Relaxed surfaces of AgNaAl2O4 (P-3m1)

Miller indices refer to the conventional cell with roughly a = 2.9 Å, c = 11.4 Å. A slab's termination, or an adsorbate's site, needn't be the most stable one. Unless it was free, the lattice is the bulk crystal's, which may come from another functional.

A (01-12) slab (5 Ag, 10 Al, 5 Na and 20 O atoms), relaxed in r2SCAN+rVV10:
40
Lattice="2.8652 0 0 0 12.4131 0 0 0 25.6016" pbc="T T F"
O 0 1.931 7.538
Al 1.433 2.964 8.025
Na 1.433 6.127 7.97
O 0 4.293 8.186
Ag 0 12.348 8.168
O 0 7.992 8.326
Al 1.433 9.076 8.786
O 0 10.371 8.97
O 1.433 2.921 9.861
Al 0 4.147 10.14
Ag 1.433 0.934 10.522
O 1.433 5.378 10.456
Na 0 7.124 10.508
O 1.433 8.96 10.635
Al 0 10.231 10.941
O 1.433 11.403 11.291
O 0 3.956 12.047
Al 1.433 5.144 12.397
O 0 6.396 12.735
Ag 0 1.984 12.801
Na 1.433 8.191 12.801
O 0 9.985 12.867
Al 1.433 11.237 13.205
O 0 0.012 13.554
O 1.433 4.978 14.31
Al 0 6.15 14.66
O 1.433 7.421 14.967
Ag 1.433 3.034 15.079
Na 0 9.257 15.094
O 1.433 11.003 15.145
Al 0 12.234 15.461
O 1.433 1.047 15.74
O 0 6.01 16.631
Al 1.433 7.305 16.815
O 0 8.39 17.275
Ag 0 4.033 17.434
O 0 12.089 17.416
Al 1.433 1.005 17.577
Na 1.433 10.254 17.631
O 0 2.037 18.063

A (01-11) slab (10 Ag, 20 Al, 10 Na and 40 O atoms), relaxed in r2SCAN+rVV10:
80
Lattice="5.7304 0 0 -1.4326 11.6453 0 0 0 26.9418" pbc="T T F"
Na 0 6.166 6.709
O 1.405 7.457 7.791
O 4.325 7.457 7.791
O 0 2.042 8.235
O 2.865 2.036 8.236
Al 2.865 8.314 8.486
Al 0 8.381 8.536
Ag 1.434 11.621 8.537
Ag 4.297 11.624 8.535
Al 1.436 2.928 8.957
Al 4.294 2.928 8.957
O 1.438 9.571 9.006
O 4.292 9.572 9.006
O 0 4.203 9.346
O 2.865 4.177 9.389
Na 1.451 5.954 9.608
Na 4.28 5.954 9.608
O 0 7.799 10.288
O 2.865 7.787 10.269
O 1.425 2.527 10.747
O 4.306 2.527 10.747
Al 1.436 8.968 10.863
Al 4.294 8.968 10.862
Ag 4.299 0.449 11.045
Ag 1.431 0.451 11.046
Al 0 3.68 11.274
Al 2.865 3.677 11.271
O 0 10.049 11.45
O 2.865 10.046 11.451
O 1.431 4.838 11.8
O 4.299 4.838 11.799
Na 0 6.589 12.221
Na 2.865 6.588 12.222
O 1.434 8.344 12.702
O 4.296 8.345 12.703
O 0 3.142 13.095
O 2.865 3.141 13.091
Al 0 9.508 13.274
Al 2.865 9.507 13.277
Ag 0 1.058 13.472
Ag 2.865 1.057 13.47
Al 1.432 4.252 13.667
Al 4.298 4.253 13.665
O 1.433 10.618 13.847
O 4.298 10.619 13.85
O -0.001 5.416 14.24
O 2.867 5.415 14.239
Na 1.433 7.171 14.721
Na 4.298 7.172 14.72
O 0.002 8.923 15.142
O 2.864 8.923 15.143
O 1.433 3.711 15.492
O 4.298 3.714 15.491
Al 1.432 10.08 15.667
Al 4.298 10.083 15.671
Ag 1.434 1.664 15.896
Ag 4.296 1.666 15.897
Al -0.004 4.792 16.079
Al 2.869 4.792 16.079
O 0.008 11.233 16.195
O 2.857 11.233 16.195
O 1.433 5.962 16.654
O 4.298 5.973 16.673
Na -0.018 7.806 17.334
Na 2.883 7.806 17.334
O 1.433 9.558 17.596
O 4.298 9.583 17.552
O -0.006 4.189 17.936
O 2.871 4.188 17.936
Al -0.003 10.832 17.985
Al 2.869 10.832 17.984
Ag -0.001 2.139 18.405
Ag 2.866 2.136 18.407
Al 1.433 5.379 18.406
Al 4.298 5.446 18.456
O 0 0.079 18.706
O 2.865 0.073 18.707
O 0.028 6.303 19.151
O 2.838 6.303 19.151
Na 1.433 7.594 20.233

A (01-13) slab (10 Ag, 20 Al, 10 Na and 40 O atoms), relaxed in r2SCAN+rVV10:
80
Lattice="5.7304 0 0 -1.4326 13.5967 0 0 0 25.2021" pbc="T T F"
Ag 4.295 13.587 7.573
Na -0.003 7.387 8.185
Na 2.868 7.388 8.186
O 4.298 9.256 8.235
O 1.432 9.201 8.252
O 1.432 3.17 8.391
O 4.298 3.171 8.391
Al 0.027 10.401 8.515
Al 2.837 10.401 8.515
O 1.432 11.663 8.49
O 4.298 11.676 8.482
Al 0 4.279 8.736
Al 2.864 4.28 8.732
O 1.432 5.593 8.682
O 4.298 5.594 8.681
Ag 1.458 1.358 9.415
Ag 4.272 1.359 9.416
O -0.011 10.604 10.367
O 2.876 10.603 10.366
Al 1.433 11.923 10.36
Al 4.298 11.9 10.419
Na 1.432 8.773 10.537
Na 4.298 8.773 10.525
O -0.004 13.165 10.54
O 2.869 13.165 10.54
O 0 4.508 10.554
O 2.865 4.508 10.552
Al 1.432 5.779 10.645
Al 4.298 5.778 10.644
O -0.001 7.028 10.758
O 2.866 7.028 10.758
Ag 0.001 2.681 11.576
Ag 2.864 2.688 11.581
O 1.433 12.005 12.34
O 4.298 12.001 12.351
Al 0.003 13.27 12.47
Al 2.862 13.27 12.47
O 2.865 0.908 12.65
O 1.433 5.89 12.552
O 4.298 5.885 12.553
Na 0 10.195 12.601
Na 2.865 10.195 12.601
O 0 0.903 12.651
Al -0.003 7.119 12.733
Al 2.869 7.119 12.733
O 1.433 8.388 12.851
O 4.298 8.384 12.862
Ag 1.432 4.111 13.626
Ag 4.299 4.105 13.621
O 0.001 13.361 14.444
O 2.864 13.362 14.444
Al 0 1.013 14.558
Al 2.865 1.014 14.558
O 1.433 2.285 14.648
O 4.298 2.285 14.65
O 0.004 7.225 14.662
O 2.861 7.224 14.662
Na 1.433 11.617 14.677
Na 4.298 11.616 14.665
Al 1.433 8.489 14.783
Al 4.298 8.466 14.842
O 0.011 9.786 14.836
O 2.855 9.786 14.836
Ag -0.025 5.435 15.787
Ag 2.891 5.433 15.786
O 0 1.2 16.52
O 2.865 1.198 16.521
Al 1.432 2.514 16.466
Al 4.299 2.513 16.47
O 1.433 8.713 16.72
O 4.298 8.727 16.712
Al -0.027 9.988 16.687
Al 2.893 9.988 16.687
O 0.001 3.623 16.811
O 2.865 3.621 16.811
O 1.433 11.133 16.968
O 4.298 11.189 16.95
Na 0.003 13.002 17.017
Na 2.863 13.001 17.016
Ag 1.435 6.802 17.629
